Relaxed surfaces of Hf9N22Zr12 (P-3m1)

Miller indices refer to the conventional cell with roughly a = 3.2 Å, c = 57.1 Å. A slab's termination, or an adsorbate's site, needn't be the most stable one. Unless it was free, the lattice is the bulk crystal's, which may come from another functional.

A (0001) slab (9 Hf, 22 N and 12 Zr atoms), relaxed in r2SCAN:
43
Lattice="3.2279 0 0 -1.614 2.7955 0 0 0 70.2902" pbc="T T F"
N 1.614 0.932 7.42
Hf 0 1.864 8.167
N 0 0 9.825
Zr 1.614 0.932 11.032
N 0 1.864 12.382
Zr 0 0 13.715
N 1.614 0.932 15.014
Zr 0 1.864 16.411
N 1.614 0.932 17.862
Hf 0 0 19.085
N 0 1.864 20.324
Zr 1.614 0.932 21.769
N 0 1.864 23.214
Hf 0 0 24.438
N 1.614 0.932 25.671
Zr 0 1.864 27.119
N 1.614 0.932 28.567
Hf 0 0 29.791
N 0 1.864 31.021
Zr 1.614 0.932 32.47
N 0 1.864 33.918
Hf 0 0 35.145
N 1.614 0.932 36.372
Zr 0 1.864 37.82
N 1.614 0.932 39.269
Hf 0 0 40.499
N 0 1.864 41.724
Zr 1.614 0.932 43.171
N 0 1.864 44.619
Hf 0 0 45.853
N 1.614 0.932 47.076
Zr 0 1.864 48.521
N 1.614 0.932 49.966
Hf 0 0 51.205
N 0 1.864 52.428
Zr 1.614 0.932 53.879
N 0 1.864 55.276
Zr 0 0 56.575
N 1.614 0.932 57.908
Zr 0 1.864 59.258
N 0 0 60.465
Hf 1.614 0.932 62.123
N 0 1.864 62.87

A (10-10) slab (36 Hf, 88 N and 48 Zr atoms), relaxed in r2SCAN with the first 97 atoms held:
172
Lattice="3.2279 0 0 0 57.1318 0 0 0 29.9092" pbc="T T F"
Hf 0 0 12.159
Hf 0 5.353 12.159
Hf 0 10.706 12.159
Hf 0 16.057 12.159
Zr 0 21.427 12.159
N 0 25.316 12.159
N 0 31.816 12.159
Zr 0 35.705 12.159
Hf 0 41.074 12.159
Hf 0 46.426 12.159
Hf 0 51.779 12.159
Zr 1.614 2.675 13.091
N 1.614 6.577 13.091
N 1.614 9.473 13.091
Zr 1.614 13.375 13.091
N 1.614 17.281 13.091
N 1.614 20.129 13.091
Zr 1.614 24.109 13.091
N 1.614 27.645 13.091
Hf 1.614 30.144 13.091
N 1.614 34.374 13.091
Zr 1.614 38.4 13.091
N 1.614 42.312 13.091
N 1.614 45.203 13.091
Zr 1.614 49.107 13.091
N 1.614 53.008 13.091
N 1.614 55.905 13.091
N 0 1.227 14.023
N 0 4.124 14.023
Zr 0 8.025 14.023
N 0 11.929 14.023
N 0 14.819 14.023
Zr 0 18.732 14.023
N 0 22.758 14.023
Hf 0 26.988 14.023
N 0 29.487 14.023
Zr 0 33.023 14.023
N 0 37.003 14.023
N 0 39.851 14.023
Zr 0 43.757 14.023
N 0 47.658 14.023
N 0 50.554 14.023
Zr 0 54.457 14.023
Hf 1.614 0 14.955
Hf 1.614 5.353 14.955
Hf 1.614 10.706 14.955
Hf 1.614 16.057 14.955
Zr 1.614 21.427 14.955
N 1.614 25.316 14.955
N 1.614 31.816 14.955
Zr 1.614 35.705 14.955
Hf 1.614 41.074 14.955
Hf 1.614 46.426 14.955
Hf 1.614 51.779 14.955
Zr 0 2.675 15.886
N 0 6.577 15.886
N 0 9.473 15.886
Zr 0 13.375 15.886
N 0 17.281 15.886
N 0 20.129 15.886
Zr 0 24.109 15.886
N 0 27.645 15.886
Hf 0 30.144 15.886
N 0 34.374 15.886
Zr 0 38.4 15.886
N 0 42.312 15.886
N 0 45.203 15.886
Zr 0 49.107 15.886
N 0 53.008 15.886
N 0 55.905 15.886
N 1.614 1.227 16.818
N 1.614 4.124 16.818
Zr 1.614 8.025 16.818
N 1.614 11.929 16.818
N 1.614 14.819 16.818
Zr 1.614 18.732 16.818
N 1.614 22.758 16.818
Hf 1.614 26.988 16.818
N 1.614 29.487 16.818
Zr 1.614 33.023 16.818
N 1.614 37.003 16.818
N 1.614 39.851 16.818
Zr 1.614 43.757 16.818
N 1.614 47.658 16.818
N 1.614 50.554 16.818
Zr 1.614 54.457 16.818
Hf 0 0 17.75
Hf 0 5.353 17.75
Hf 0 10.706 17.75
Hf 0 16.057 17.75
Zr 0 21.427 17.75
N 0 25.316 17.75
N 0 31.816 17.75
Zr 0 35.705 17.75
Hf 0 41.074 17.75
Hf 0 46.426 17.75
Hf 0 51.779 17.75
Zr 1.614 2.672 7.767
Zr 1.614 38.339 7.778
Zr 1.614 49.105 7.768
N 0 1.227 8.478
N 0 4.118 8.479
N 0 36.941 8.458
N 0 39.822 8.476
N 0 47.659 8.48
N 0 50.55 8.479
N 0 12.065 8.831
Hf 1.614 10.924 9.434
Hf 1.614 0.081 9.458
Hf 1.614 5.268 9.46
Zr 1.614 35.709 9.451
Hf 1.614 40.971 9.458
Hf 1.614 46.512 9.46
Hf 1.614 51.697 9.458
N 1.614 25.126 9.7
Hf 0 29.585 9.869
N 0 27.671 10.132
N 0 6.562 10.301
N 0 9.515 10.341
Zr 0 24.11 10.322
N 0 34.337 10.293
Zr 0 38.357 10.35
N 0 42.274 10.294
N 0 45.218 10.303
N 0 52.987 10.308
N 0 55.923 10.309
Zr 0 2.672 10.354
Zr 0 13.432 10.43
Zr 0 49.104 10.355
N 1.614 30.012 10.919
Hf 1.614 26.802 11.041
N 1.614 1.227 11.228
N 1.614 4.123 11.228
Zr 1.614 8.037 11.165
N 1.614 11.978 11.25
N 1.614 14.907 11.172
N 1.614 36.969 11.217
N 1.614 39.843 11.22
Zr 1.614 43.749 11.164
N 1.614 47.658 11.23
N 1.614 50.552 11.228
Zr 1.614 54.454 11.171
N 1.614 22.607 11.26
Zr 1.614 32.98 11.28
N 1.614 9.432 18.639
Zr 1.614 13.486 18.605
Zr 1.614 24.159 18.635
N 1.614 34.524 18.649
N 1.614 6.529 18.695
N 1.614 17.293 18.691
N 1.614 20.162 18.686
N 1.614 42.277 18.689
N 1.614 45.23 18.687
N 1.614 52.979 18.684
N 1.614 55.932 18.684
Hf 1.614 30.331 18.867
N 1.614 27.106 18.994
Zr 0 8 19.369
Zr 0 43.752 19.376
Zr 0 54.456 19.376
N 0 14.828 19.65
Zr 0 18.783 19.564
N 0 22.803 19.613
Zr 0 33.022 19.587
N 0 29.457 19.772
Hf 0 27.543 20.042
N 1.614 32.005 20.21
Hf 1.614 16.142 20.446
Zr 1.614 21.425 20.454
N 0 17.32 21.432
N 0 20.196 21.459
Zr 1.614 18.8 22.127
